Relaxed surfaces of HfNbO4 (P21/c)

Miller indices refer to the conventional cell with roughly a = 10.2 Å, b = 5.1 Å, c = 5.3 Å, beta = 101.0°. A slab's termination, or an adsorbate's site, needn't be the most stable one. Unless it was free, the lattice is the bulk crystal's, which may come from another functional.

A (21-1) slab (12 Hf, 12 Nb and 48 O atoms, net moment 12 μB), relaxed in RPBE with the first 24 atoms held:
72
Lattice="7.4698 0 0 -1.185 11.815 0 0 0 23.8773" pbc="T T F"
O 3.969 3.493 10.697
O -0.374 9.415 10.699
O 6.458 6.635 11.038
O 3.293 0.643 11.056
O 6.954 0.138 11.283
O 2.654 6.127 11.26
Hf 4.735 5.285 11.558
Nb 0.391 11.149 11.566
O 6.442 4.165 11.81
O 2.123 10.073 11.791
Hf 0.656 5.468 11.861
Nb 3.783 11.332 11.869
Hf -0.213 2.244 12.016
Nb 2.945 8.195 12.008
O 1.471 3.547 12.067
O 4.605 9.453 12.086
Hf 3.177 2.427 12.32
Nb 6.337 8.378 12.311
O 5.258 1.585 12.618
O 0.959 7.574 12.594
O 1.454 1.076 12.84
O 4.619 7.068 12.821
O 3.944 4.218 13.18
O -0.368 10.112 13.178
O 0.083 1.663 7.468
O 3.291 7.522 7.587
O 5.799 10.425 7.941
O 6.281 4.327 8.036
O 2.609 4.674 7.964
O 1.863 10.151 8.13
Hf 0.804 3.272 8.365
Nb 4.092 9.179 8.443
O 2.631 2.179 8.451
O 5.843 8.044 8.518
O 5.029 1.577 8.611
Hf 4.259 3.562 8.689
O 0.779 7.489 8.684
Nb -0.029 9.47 8.729
Nb 6.543 6.173 8.944
Hf 3.373 0.263 8.961
Hf 6.821 0.527 8.956
Nb 2.506 6.491 8.966
O 4.545 5.648 9.442
O 0.184 11.559 9.465
O 0.755 5.146 9.666
O 3.891 11.003 9.66
O 0.092 2.306 9.97
O 3.256 8.195 10.013
O 0.351 5.406 13.908
O 3.472 11.331 13.864
O 7.158 2.565 14.212
O 2.836 8.523 14.217
O 3.368 2.064 14.435
O 6.543 7.967 14.412
Nb 5.407 1.221 14.911
Nb 1.37 1.539 14.933
Hf 1.091 7.185 14.922
Hf 4.54 7.448 14.916
Nb -0.713 10.056 15.149
O 7.134 0.223 15.193
Hf 3.654 4.149 15.189
O 2.884 6.134 15.267
O 5.282 5.532 15.427
Nb 2.636 10.348 15.435
O 0.884 11.483 15.359
Hf -0.361 4.44 15.512
O 4.864 9.376 15.747
O 1.632 3.385 15.841
O 5.303 3.037 15.913
O 0.929 9.102 15.936
O 4.622 0.189 16.29
O 0.359 6.048 16.41

A (21-1) slab with N added as an adsorbate (12 Hf, 1 N, 12 Nb and 48 O atoms, net moment 7.7 μB), relaxed in RPBE with the first 46 atoms held:
73
Lattice="7.4698 0 0 -1.185 11.815 0 0 0 23.8773" pbc="T T F"
O 0.083 1.663 6.218
O 3.291 7.522 6.337
O 2.609 4.674 6.714
O 5.799 10.425 6.691
O 6.281 4.327 6.786
O 1.863 10.151 6.88
Hf 0.804 3.272 7.115
O 2.631 2.179 7.201
Nb 4.092 9.179 7.193
O 5.843 8.044 7.268
O 5.029 1.577 7.361
Hf 4.259 3.562 7.439
O 0.779 7.489 7.434
Nb -0.029 9.47 7.479
Hf 3.373 0.263 7.711
Hf 6.821 0.527 7.706
Nb 6.543 6.173 7.694
Nb 2.506 6.491 7.716
O 4.545 5.648 8.192
O 0.184 11.559 8.215
O 0.755 5.146 8.416
O 3.891 11.003 8.41
O 0.092 2.306 8.72
O 3.256 8.195 8.763
O 3.969 3.493 9.447
O -0.374 9.415 9.449
O 3.293 0.643 9.806
O 6.458 6.635 9.788
O 6.954 0.138 10.033
O 2.654 6.127 10.01
Hf 4.735 5.285 10.308
Nb 0.391 11.149 10.316
O 2.123 10.073 10.541
O 6.442 4.165 10.56
Hf 0.656 5.468 10.611
Nb 3.783 11.332 10.619
Hf -0.213 2.244 10.766
O 1.471 3.547 10.817
Nb 2.945 8.195 10.758
O 4.605 9.453 10.836
Hf 3.177 2.427 11.07
Nb 6.337 8.378 11.061
O 0.959 7.574 11.344
O 5.258 1.585 11.368
O 1.454 1.076 11.59
O 4.619 7.068 11.571
O -0.286 10.063 11.933
O 3.925 4.282 11.954
O 3.181 11.217 12.529
O 0.373 5.412 12.686
O -0.253 2.534 13.05
O 6.568 7.948 13.1
O 2.879 8.582 13.075
O 3.169 2.191 13.217
O 5.751 11.701 13.473
Hf 1.134 7.236 13.651
Hf 4.574 7.435 13.69
Nb 1.335 1.681 13.857
Hf 3.65 4.178 13.945
Nb -0.811 10.025 13.851
O 2.899 6.17 14.02
Nb 2.505 10.539 14.099
O 5.313 5.574 14.176
O 0.794 11.588 14.166
Hf -0.322 4.538 14.355
Nb 5.986 1.286 14.557
O 1.679 3.564 14.642
O 0.897 9.164 14.597
O 5.117 9.205 14.7
O 5.277 3.148 14.818
O 0.371 6.164 15.184
O 3.499 11.707 15.238
N 0.066 1.489 15.473

A (21-1) slab with N added as an adsorbate (12 Hf, 1 N, 12 Nb and 48 O atoms, net moment 8.9 μB), relaxed in RPBE with the first 46 atoms held:
73
Lattice="7.4698 0 0 -1.185 11.815 0 0 0 23.8773" pbc="T T F"
O 0.083 1.663 6.218
O 3.291 7.522 6.337
O 2.609 4.674 6.714
O 5.799 10.425 6.691
O 6.281 4.327 6.786
O 1.863 10.151 6.88
Hf 0.804 3.272 7.115
O 2.631 2.179 7.201
Nb 4.092 9.179 7.193
O 5.843 8.044 7.268
O 5.029 1.577 7.361
Hf 4.259 3.562 7.439
O 0.779 7.489 7.434
Nb -0.029 9.47 7.479
Hf 3.373 0.263 7.711
Hf 6.821 0.527 7.706
Nb 6.543 6.173 7.694
Nb 2.506 6.491 7.716
O 4.545 5.648 8.192
O 0.184 11.559 8.215
O 0.755 5.146 8.416
O 3.891 11.003 8.41
O 0.092 2.306 8.72
O 3.256 8.195 8.763
O 3.969 3.493 9.447
O -0.374 9.415 9.449
O 3.293 0.643 9.806
O 6.458 6.635 9.788
O 6.954 0.138 10.033
O 2.654 6.127 10.01
Hf 4.735 5.285 10.308
Nb 0.391 11.149 10.316
O 2.123 10.073 10.541
O 6.442 4.165 10.56
Hf 0.656 5.468 10.611
Nb 3.783 11.332 10.619
Hf -0.213 2.244 10.766
O 1.471 3.547 10.817
Nb 2.945 8.195 10.758
O 4.605 9.453 10.836
Hf 3.177 2.427 11.07
Nb 6.337 8.378 11.061
O 0.959 7.574 11.344
O 5.258 1.585 11.368
O 1.454 1.076 11.59
O 4.619 7.068 11.571
O 3.948 4.206 11.963
O -0.406 10.211 11.974
O 0.234 5.446 12.645
O 3.343 11.338 12.623
O -0.154 2.758 12.859
O 2.911 8.513 12.923
O 3.244 2.062 13.199
O 6.489 7.954 13.15
Nb 1.268 1.616 13.668
Hf 1.025 7.152 13.688
Nb 5.097 0.967 13.841
O 2.819 6.023 13.773
O 6.94 0.427 13.862
Hf 3.617 4.117 13.947
Hf 4.492 7.365 13.851
Nb -0.679 10.252 13.872
Hf -0.405 4.393 14.239
O 5.214 5.452 14.333
O 5.065 9.708 14.268
O 0.539 11.752 14.475
O 5.274 2.894 14.584
O 0.873 9.184 14.554
Nb 2.879 9.756 14.561
O 1.57 3.351 14.677
O 0.349 6.02 15.147
O 3.301 11.714 15.218
N 3.423 8.33 15.486

A (21-1) slab (12 Hf, 12 Nb and 48 O atoms, net moment 9.2 μB), relaxed in RPBE with the first 46 atoms held:
72
Lattice="7.4698 0 0 -1.185 11.815 0 0 0 23.8773" pbc="T T F"
O 0.083 1.663 6.218
O 3.291 7.522 6.337
O 2.609 4.674 6.714
O 5.799 10.425 6.691
O 6.281 4.327 6.786
O 1.863 10.151 6.88
Hf 0.804 3.272 7.115
O 2.631 2.179 7.201
Nb 4.092 9.179 7.193
O 5.843 8.044 7.268
O 5.029 1.577 7.361
Hf 4.259 3.562 7.439
O 0.779 7.489 7.434
Nb -0.029 9.47 7.479
Hf 3.373 0.263 7.711
Hf 6.821 0.527 7.706
Nb 6.543 6.173 7.694
Nb 2.506 6.491 7.716
O 4.545 5.648 8.192
O 0.184 11.559 8.215
O 0.755 5.146 8.416
O 3.891 11.003 8.41
O 0.092 2.306 8.72
O 3.256 8.195 8.763
O 3.969 3.493 9.447
O -0.374 9.415 9.449
O 3.293 0.643 9.806
O 6.458 6.635 9.788
O 6.954 0.138 10.033
O 2.654 6.127 10.01
Hf 4.735 5.285 10.308
Nb 0.391 11.149 10.316
O 2.123 10.073 10.541
O 6.442 4.165 10.56
Hf 0.656 5.468 10.611
Nb 3.783 11.332 10.619
Hf -0.213 2.244 10.766
O 1.471 3.547 10.817
Nb 2.945 8.195 10.758
O 4.605 9.453 10.836
Hf 3.177 2.427 11.07
Nb 6.337 8.378 11.061
O 0.959 7.574 11.344
O 5.258 1.585 11.368
O 1.454 1.076 11.59
O 4.619 7.068 11.571
O 3.903 4.271 11.968
O -0.431 10.166 11.971
O 3.473 11.331 12.617
O 0.353 5.412 12.663
O 7.166 2.58 12.955
O 2.835 8.537 12.984
O 3.367 2.068 13.19
O 6.546 7.974 13.16
Nb 5.405 1.22 13.666
Nb 1.37 1.573 13.687
Hf 1.089 7.19 13.68
Hf 4.543 7.455 13.669
Nb -0.725 10.065 13.912
O 7.124 0.243 13.96
Hf 3.647 4.162 13.956
O 2.884 6.152 14.045
O 0.877 11.481 14.125
O 5.279 5.54 14.192
Nb 2.601 10.363 14.175
Hf -0.368 4.448 14.264
O 4.887 9.372 14.514
O 1.622 3.385 14.619
O 5.306 3.038 14.659
O 0.909 9.105 14.699
O 4.606 0.2 15.036
O 0.354 6.053 15.165
